Relaxed structures: Fm-3m Ca(100) on Fm-3m Ir(100)

1 cell of Ca(100) on 2 of Ir(100), with [01-1] along [001]; the film is strained by −2.4% and −2.4% in the plane and +2.8% along its normal. The learned potential PET-MAD placed the film on the substrate, for up to three pairs of terminations. DFT then relaxed up to 6 Å on each side of the interface, with the rest of the substrate held and the rest of the film rigid, and the same atoms of each slab alone.

The interface (Ca5Ir14), relaxed in r2SCAN+rVV10:
19
Lattice="2.71 2.71 0 -2.71 2.71 0 0 0 38.4" pbc="T T F"
Ir -2.705 2.704 6.61
Ir 0.005 2.704 6.61
Ir -1.352 4.062 8.435
Ir 1.358 4.062 8.435
Ir -2.709 2.709 10.363
Ir 0.001 2.709 10.363
Ir -1.355 1.355 12.294
Ir 1.355 1.355 12.294
Ir 0 0 14.195
Ir 0 2.71 14.195
Ir 1.355 1.355 16.13
Ir -1.355 1.355 16.159
Ir 0 0 17.971
Ir -0.001 2.711 17.971
Ca 1.352 1.357 20.249
Ca -1.361 1.361 23.402
Ca 1.349 1.363 26.279
Ca -1.36 1.361 29.128
Ca 1.352 1.362 31.916

The strained slab of Fm-3m Ca(100) alone (Ca5), relaxed in r2SCAN+rVV10:
5
Lattice="2.71 2.71 0 -2.71 2.71 0 0 0 25.6" pbc="T T F"
Ca 1.345 1.367 7.171
Ca -1.366 1.367 9.947
Ca 1.347 1.368 12.792
Ca -1.363 1.366 15.641
Ca 1.35 1.368 18.429
